Relaxed structures from a DFT study of interstitial O in amorphous In2O3

They can include metastable forms and reference structures, such as a clean host or a free molecule. Learned potentials proposed many of the starting structures, and made any amorphous part.

A periodic cell (72 In and 109 O atoms, charge -2), relaxed in r2SCAN:
181
Lattice="13.4625 0 0 0 13.4625 0 0 0 13.4625" pbc="T T T"
O 11.786 6.867 0.213
In 5.105 3.253 0.299
O 12.478 9.586 0.317
O 7.372 7.203 0.377
In 4.971 10.425 0.634
In 6.986 13.342 0.557
O 1.122 7.286 0.674
In 5.376 6.807 0.784
O 2.845 10.625 0.763
In 12.591 0.112 0.864
O 5.404 1.194 0.934
O 11.207 1.71 0.893
O 12.594 4.37 0.918
O 9.668 4.569 0.879
O 8.244 1.577 1.073
O 6.932 4.038 1.244
In 8.555 10.465 1.162
O 0.316 11.879 1.192
In 10.873 8.336 1.275
O 2.987 0.147 1.594
O 3.452 6.396 1.606
O 3.332 3.335 1.67
In 8.21 5.852 1.725
O 0.292 1.988 1.781
In 13.03 6.184 1.831
In 2.697 8.455 1.784
O 8.461 12.387 1.841
In 9.865 0.473 1.941
O 5.811 11.979 1.863
In 12.839 10.219 2.376
In 2.09 11.793 2.402
In 11.822 2.974 2.456
O 4.692 9.229 2.549
O 9.668 7.17 2.595
O 10.536 10.064 2.59
In 4.771 0.22 2.797
In 2.11 1.831 2.757
In 7.959 2.856 2.758
O 6.251 6.376 2.77
O 11.549 13.01 2.819
O 12.597 8.034 2.885
O 1.383 9.769 2.908
In 2.982 4.909 2.987
O 7.742 9.729 2.968
O 1.058 5.767 3.2
O 9.856 2.134 3.398
O 11.949 4.868 3.51
In 6.281 8.28 3.603
O 1.333 13.428 3.623
O 8.369 4.823 3.657
In 7.005 11.637 3.734
O 3.644 11.789 3.837
O 6.429 0.17 3.982
O 6.325 2.936 3.984
O 2.776 7.924 4.103
In 9.492 8.63 4.151
O 3.643 1.308 4.313
O 1.925 3.42 4.287
In 0.7 7.834 4.318
O 12.834 11.208 4.328
In 10.678 11.568 4.313
O 12.508 2.166 4.376
In 10.175 5.504 4.372
In 12.962 0.068 4.511
In 6.371 4.973 4.507
O 4.257 5.006 4.621
In 3.86 9.767 4.615
O 8.741 12.224 4.713
In 0.193 4.501 4.793
O 7.765 7.837 5.032
O 5.845 10.583 5.255
In 2.79 13.06 5.26
O 10.638 7.183 5.365
O 5.081 7.999 5.415
In 6.507 1.554 5.524
In 10.689 1.958 5.502
O 10.281 9.94 5.555
O 11.202 13.166 5.702
O 1.196 6.279 5.753
In 3.456 6.612 5.765
In 3.207 3.021 5.913
O 10.278 4.053 5.954
O 13.28 8.7 6.081
O 2.409 10.285 6.079
O 8.599 1.666 6.15
In 0.309 10.754 6.204
O 0.926 12.802 6.245
O 6.842 4.391 6.496
In 6.769 8.78 6.609
In 8.658 12.944 6.632
O 13.103 4.176 6.7
O 4.935 2.223 6.78
In 11.236 8.576 6.795
O 6.621 13.378 6.991
O 1.886 1.899 7.122
O 3.875 12.801 7.08
O 3.704 4.815 7.218
In 8.641 3.709 7.272
In 5.708 11.487 7.294
O 11.687 1.655 7.365
O 7.654 10.605 7.461
In 11.422 5.021 7.586
In 0.667 7.155 7.615
O 2.914 7.475 7.583
In 11.712 13.095 7.943
In 0.027 2.535 8.009
In 2.861 9.583 8.001
O 4.948 9.643 7.953
O 12.635 11.113 7.976
In 5.442 3.945 8.068
O 12.071 6.979 8.077
In 1.973 13.371 8.105
O 9.482 5.48 8.169
O 6.977 7.599 8.271
O 9.746 12.446 8.258
In 5.093 0.66 8.386
O 10.241 8.919 8.573
O 1.055 8.862 8.801
O 0.093 0.278 8.869
O 9.069 2.637 8.964
O 1.071 5.539 8.957
In 3.055 5.898 9.049
In 9.099 10.558 9.062
O 2.182 11.382 9.097
O 12.06 3.835 9.18
O 5.943 2.241 9.27
O 6.863 4.768 9.473
In 8.22 6.419 9.492
O 5.582 12.27 9.516
O 3.332 0.677 9.607
In 5.797 8.586 9.681
In 0.179 10.433 9.797
O 0.95 2.608 10.03
O 4.053 4.26 9.958
In 11.238 7.635 9.969
O 4.29 7.116 10.204
O 11.282 0.764 10.427
In 7.556 2.801 10.353
In 10.645 2.818 10.414
O 7.507 9.778 10.417
In 3.703 11.941 10.48
In 2.935 2.582 10.586
In 0.107 4.617 10.567
O 4.5 9.944 10.823
O 9.967 11.326 10.841
In 13.296 0.454 10.885
O 9.448 7.335 10.935
O 12.26 9.149 10.979
In 5.587 5.341 11.108
O 6.748 7.117 11.064
O 12.396 6.296 11.198
In 6.585 11.376 11.359
O 13.14 11.781 11.38
O 9.535 4.368 11.508
In 3.206 8.448 11.548
O 8.953 1.787 11.646
O 1.859 6.854 11.564
In 9.787 13.295 11.624
O 1.421 9.561 11.699
O 12.201 3.464 11.847
O 2.393 12.709 11.898
O 6.588 3.566 12.071
In 8.044 8.379 12.163
O 7.824 12.763 12.241
O 3.857 2.18 12.35
O 1.535 4.136 12.279
In 0.012 7.9 12.348
In 11.342 10.656 12.273
O 5.033 12.162 12.578
In 11.1 5.099 12.745
O 0.34 0.905 12.772
In 1.239 11.256 12.846
O 4.578 5.281 12.956
In 3.734 0.301 13.129
In 8.484 3.295 13.137
In 2.45 5.736 13.215
O 6.924 10.071 13.238
In 0.188 2.911 13.305
O 9.663 9.34 13.281
O 10.927 12.536 13.297
O 4.211 8.405 13.435

A periodic cell (72 In and 109 O atoms, charge -2), relaxed in HSE06:
181
Lattice="13.4625 0 0 0 13.4625 0 0 0 13.4625" pbc="T T T"
O 11.788 6.85 0.233
In 5.096 3.251 0.294
O 7.35 7.176 0.335
O 12.442 9.573 0.31
In 4.968 10.431 0.64
In 7.019 13.364 0.589
O 1.117 7.291 0.688
In 12.56 0.079 0.843
In 5.366 6.806 0.776
O 2.857 10.644 0.759
O 5.413 1.183 0.92
O 9.627 4.57 0.887
O 11.224 1.683 0.959
O 12.573 4.359 0.957
O 8.262 1.591 1.101
O 6.915 4.034 1.241
In 10.857 8.339 1.247
In 8.527 10.467 1.152
O 0.311 11.869 1.169
O 3.003 0.144 1.589
O 3.451 6.394 1.606
O 3.372 3.324 1.708
In 8.202 5.875 1.716
O 0.333 2.011 1.781
In 13.045 6.18 1.839
In 2.696 8.454 1.785
O 8.494 12.39 1.83
O 5.832 11.983 1.858
In 9.861 0.497 2.019
In 12.835 10.196 2.364
In 2.082 11.795 2.388
In 11.879 2.949 2.493
O 9.649 7.2 2.555
O 4.684 9.233 2.551
O 10.552 10.042 2.592
In 7.985 2.901 2.747
In 4.772 0.204 2.79
In 2.128 1.827 2.766
O 6.269 6.397 2.756
O 11.537 12.975 2.815
O 12.617 8.014 2.894
O 1.378 9.776 2.867
In 2.997 4.904 2.99
O 7.726 9.747 2.954
O 1.072 5.745 3.202
O 9.851 2.151 3.43
O 11.973 4.837 3.558
In 6.273 8.289 3.594
O 1.334 13.416 3.612
O 8.377 4.856 3.658
In 7.013 11.636 3.75
O 3.623 11.778 3.831
O 6.405 0.152 3.996
O 6.379 2.935 4.002
O 2.754 7.949 4.103
In 9.487 8.608 4.13
O 3.632 1.285 4.302
O 1.953 3.429 4.321
In 0.695 7.842 4.325
O 12.839 11.186 4.322
In 10.681 11.54 4.315
O 12.5 2.105 4.379
In 10.194 5.451 4.396
In 12.964 0.031 4.482
In 6.38 4.964 4.505
O 4.289 5.086 4.592
In 3.86 9.778 4.612
O 8.751 12.215 4.724
In 0.233 4.532 4.824
O 7.747 7.893 5.027
O 10.599 7.159 5.346
O 5.84 10.611 5.266
In 2.79 13.047 5.254
O 5.069 8.041 5.399
In 6.531 1.54 5.522
In 10.703 1.937 5.521
O 10.287 9.904 5.528
In 3.457 6.64 5.745
O 11.228 13.141 5.687
O 1.189 6.303 5.758
In 3.19 2.981 5.949
O 10.286 4.025 5.981
O 13.263 8.698 6.082
O 2.404 10.267 6.076
O 8.613 1.641 6.171
In 0.317 10.744 6.195
O 0.943 12.787 6.242
O 6.862 4.393 6.497
In 6.754 8.817 6.597
In 8.65 12.924 6.644
O 13.102 4.169 6.71
O 4.949 2.217 6.758
In 11.217 8.537 6.772
O 6.624 13.377 7
O 1.873 1.881 7.137
O 3.87 12.809 7.076
O 3.715 4.79 7.197
In 8.648 3.704 7.282
In 5.701 11.5 7.305
O 11.716 1.629 7.362
O 7.649 10.624 7.474
In 11.426 5.004 7.612
In 0.665 7.167 7.624
O 2.921 7.469 7.566
O 4.944 9.66 7.949
In 11.749 13.072 7.887
In 0.029 2.536 8.032
In 5.455 3.941 8.049
In 2.869 9.583 7.991
O 12.692 11.135 7.977
O 12.064 6.969 8.07
In 1.963 13.362 8.112
O 9.48 5.483 8.159
O 9.789 12.418 8.221
O 6.966 7.638 8.254
In 5.088 0.661 8.38
O 10.28 8.946 8.56
O 1.073 8.872 8.785
O 0.093 0.299 8.904
O 9.068 2.678 8.992
O 1.08 5.595 8.984
In 3.069 5.881 9.011
In 9.106 10.556 9.059
O 2.194 11.383 9.096
O 5.958 2.242 9.236
O 12.058 3.83 9.198
In 8.194 6.436 9.444
O 6.849 4.779 9.464
O 5.57 12.279 9.523
O 3.336 0.686 9.59
In 5.78 8.592 9.675
In 0.196 10.419 9.794
O 4.06 4.259 9.942
O 0.998 2.703 9.998
In 11.234 7.638 9.966
O 4.27 7.111 10.188
In 7.538 2.806 10.352
In 10.639 2.837 10.445
O 7.486 9.794 10.418
O 11.247 0.798 10.489
In 3.704 11.933 10.482
In 2.956 2.574 10.566
In 0.114 4.638 10.578
O 4.465 9.925 10.792
O 9.945 11.337 10.839
In 13.23 0.398 10.906
O 9.417 7.36 10.873
O 6.731 7.125 11.034
O 12.261 9.147 10.97
In 5.573 5.352 11.097
O 12.393 6.314 11.201
In 6.585 11.383 11.371
O 13.149 11.755 11.37
In 3.2 8.444 11.549
O 9.563 4.356 11.554
O 1.851 6.875 11.597
In 9.759 13.301 11.639
O 8.898 1.786 11.656
O 1.417 9.561 11.712
O 12.214 3.487 11.862
O 2.403 12.713 11.899
O 6.577 3.584 12.059
In 8.027 8.371 12.143
In 11.335 10.65 12.249
O 3.846 2.174 12.348
O 1.503 4.17 12.335
O 7.811 12.757 12.271
In 0.009 7.898 12.353
O 5.007 12.135 12.551
O 0.287 0.912 12.765
In 11.11 5.077 12.794
In 1.262 11.261 12.839
O 4.572 5.285 12.949
In 3.752 0.293 13.126
In 8.459 3.305 13.135
In 2.449 5.756 13.224
O 6.906 10.065 13.239
O 10.949 12.523 13.245
In 0.18 2.914 13.317
O 9.63 9.339 13.277
O 4.199 8.405 13.441

A periodic cell (72 In and 108 O atoms), relaxed in r2SCAN:
180
Lattice="13.4625 0 0 0 13.4625 0 0 0 13.4625" pbc="T T T"
O 9.433 4.838 0.213
O 11.895 6.917 0.213
In 5.075 3.226 0.274
O 12.462 9.629 0.323
O 7.337 7.295 0.365
In 4.987 10.392 0.553
In 7.03 13.305 0.589
In 5.349 6.858 0.713
O 1.147 7.304 0.674
O 2.849 10.608 0.746
O 5.417 1.148 0.846
In 12.537 0.064 0.865
O 12.438 4.367 0.921
O 11.182 1.674 1.002
O 8.269 1.51 1.166
In 8.589 10.389 1.163
O 0.321 11.89 1.19
O 6.968 3.947 1.274
In 10.912 8.327 1.283
O 3.001 0.138 1.55
In 8.176 5.855 1.641
O 3.469 6.417 1.555
O 3.384 3.327 1.664
O 0.307 2.035 1.775
In 13.075 6.159 1.843
In 2.684 8.472 1.772
O 5.802 11.965 1.791
O 8.488 12.327 1.812
In 9.866 0.422 2.109
O 4.709 9.184 2.427
In 12.828 10.245 2.385
In 2.106 11.792 2.383
O 9.7 7.096 2.534
In 11.905 2.89 2.564
O 10.53 10.016 2.611
In 2.131 1.829 2.729
O 6.268 6.345 2.704
In 4.781 0.199 2.752
O 11.57 12.917 2.848
In 7.923 2.781 2.869
O 12.611 8.013 2.886
O 1.365 9.79 2.903
In 3.064 4.918 2.961
O 7.752 9.704 2.958
O 1.128 5.758 3.168
O 9.851 2.111 3.474
O 8.43 4.794 3.548
O 12.018 4.822 3.529
In 6.272 8.261 3.525
O 1.354 13.425 3.605
In 7.05 11.646 3.687
O 6.524 0.232 3.84
O 3.666 11.768 3.817
O 6.313 2.991 4.073
O 2.785 7.96 4.066
In 9.49 8.552 4.125
O 3.688 1.285 4.279
O 1.987 3.42 4.266
In 10.215 5.457 4.338
In 0.714 7.897 4.316
O 12.514 2.053 4.446
O 12.84 11.159 4.391
In 10.702 11.505 4.387
In 6.435 5.05 4.516
In 12.995 13.447 4.545
O 4.312 5.07 4.595
In 3.876 9.771 4.634
O 8.788 12.277 4.662
In 0.3 4.564 4.793
O 7.748 7.735 4.966
O 5.891 10.598 5.177
In 2.813 13.055 5.232
O 5.099 8.018 5.333
O 10.642 7.133 5.362
In 6.526 1.506 5.505
In 10.716 1.914 5.586
O 10.203 9.876 5.57
O 1.224 6.326 5.737
In 3.48 6.646 5.739
O 11.223 13.14 5.781
In 3.261 3.001 5.883
O 10.304 4.035 5.946
O 13.267 8.697 6.101
O 8.607 1.657 6.189
O 2.453 10.237 6.151
O 0.951 12.778 6.228
In 0.37 10.723 6.274
O 6.895 4.476 6.515
In 6.798 8.783 6.526
O 13.129 4.136 6.647
In 8.68 12.883 6.629
O 4.976 2.202 6.769
In 11.215 8.549 6.799
O 6.638 13.344 6.932
O 3.902 12.783 7.046
O 1.935 1.882 7.103
O 3.748 4.782 7.166
In 5.731 11.463 7.236
In 8.668 3.708 7.254
O 7.71 10.627 7.384
O 11.639 1.679 7.524
In 11.475 5.044 7.521
In 0.706 7.196 7.614
O 2.964 7.471 7.581
O 5.046 9.586 7.786
In 0.095 2.536 7.979
In 5.489 3.92 8.042
O 12.626 11.086 8.009
In 11.723 13.071 8.003
O 12.092 6.992 8.074
In 2.96 9.584 8.126
In 2.002 13.35 8.069
O 9.55 5.428 8.22
O 6.962 7.586 8.189
O 9.742 12.44 8.294
In 5.123 0.615 8.353
O 10.155 8.849 8.583
O 1.113 8.841 8.842
O 0.137 0.309 8.855
O 1.089 5.533 8.905
O 9.105 2.657 8.976
In 3.086 5.824 8.963
In 9.077 10.548 9.042
O 12.147 3.883 9.13
O 2.12 11.424 9.075
O 6.004 2.187 9.224
In 8.199 6.454 9.377
O 6.922 4.725 9.489
O 5.603 12.217 9.479
O 3.372 0.633 9.585
In 5.757 8.551 9.603
In 0.18 10.384 9.806
O 4.098 4.193 9.9
O 0.984 2.646 10.027
In 11.206 7.592 9.955
In 10.854 2.588 10.113
O 4.31 6.992 10.184
In 7.568 2.736 10.339
O 4.104 9.786 10.313
O 11.343 0.578 10.384
O 7.431 9.769 10.378
In 2.981 2.523 10.515
In 3.686 11.915 10.456
In 0.165 4.646 10.553
In 13.429 0.31 10.879
O 9.771 11.319 10.926
O 6.76 7.127 10.993
O 9.464 7.093 10.974
O 12.197 9.121 10.97
In 5.585 5.338 11.066
O 12.379 6.269 11.184
In 6.734 11.501 11.298
In 3.121 8.353 11.444
O 13.109 11.714 11.39
O 1.785 6.777 11.541
O 9.213 2.085 11.623
O 1.37 9.516 11.717
In 9.805 13.343 11.658
O 11.992 3.489 11.763
O 2.303 12.724 11.861
O 6.635 3.518 12.057
In 8.055 8.356 12.108
O 7.731 13.128 12.105
O 3.828 2.157 12.324
In 11.29 10.635 12.252
O 1.376 4.164 12.361
In 13.46 7.915 12.367
O 4.937 12.015 12.374
In 11.218 5.199 12.719
O 0.198 0.925 12.762
O 4.59 5.248 12.925
In 1.227 11.21 12.86
In 3.742 0.253 13.072
In 2.434 5.716 13.214
O 6.995 10.198 13.162
In 0.013 2.903 13.286
In 8.369 3.127 13.258
O 4.247 8.434 13.255
O 9.677 9.269 13.253
O 10.888 12.513 13.287
